Relaxed structures: Na2CaNI

A uniaxial stress strained Na2CaNI along [100]. Positive strain is tensile. The atoms and the rest of the lattice relaxed, so that the only stress is the imposed one.

Na2CaNI (P4/mmm), -3% uniaxial strain along [100], relaxed in PBE:
{"group": "Pmmm", "cell": {"a": 4.757, "b": 4.814, "c": 4.997}, "sites": [["Ca", "1h", 0.5, 0.5, 0.5], ["I", "1b", 0.5, 0, 0], ["N", "1g", 0, 0.5, 0.5], ["Na", "1c", 0, 0, 0.5], ["Na", "1e", 0, 0.5, 0]]}

Na2CaNI (P4/mmm), -1.5% uniaxial strain along [100], relaxed in PBE:
{"group": "Pmmm", "cell": {"a": 4.747, "b": 4.889, "c": 4.979}, "sites": [["Ca", "1h", 0.5, 0.5, 0.5], ["I", "1b", 0.5, 0, 0], ["N", "1g", 0, 0.5, 0.5], ["Na", "1c", 0, 0, 0.5], ["Na", "1e", 0, 0.5, 0]]}

Na2CaNI (P4/mmm), +1.5% uniaxial strain along [100], relaxed in PBE:
{"group": "Pmmm", "cell": {"a": 4.728, "b": 4.945, "c": 5.037}, "sites": [["Ca", "1h", 0.5, 0.5, 0.5], ["I", "1b", 0.5, 0, 0], ["N", "1g", 0, 0.5, 0.5], ["Na", "1c", 0, 0, 0.5], ["Na", "1e", 0, 0.5, 0]]}

Na2CaNI (P4/mmm), +3% uniaxial strain along [100], relaxed in PBE:
{"group": "Pmmm", "cell": {"a": 4.721, "b": 4.927, "c": 5.112}, "sites": [["Ca", "1h", 0.5, 0.5, 0.5], ["I", "1b", 0.5, 0, 0], ["N", "1g", 0, 0.5, 0.5], ["Na", "1c", 0, 0, 0.5], ["Na", "1e", 0, 0.5, 0]]}

Na2CaNI (P4/mmm), +3% uniaxial strain along [100], other dimensions held, relaxed in PBE:
{"group": "Pmmm", "cell": {"a": 4.736, "b": 4.963, "c": 5.112}, "sites": [["Ca", "1h", 0.5, 0.5, 0.5], ["I", "1b", 0.5, 0, 0], ["N", "1g", 0, 0.5, 0.5], ["Na", "1c", 0, 0, 0.5], ["Na", "1e", 0, 0.5, 0]]}
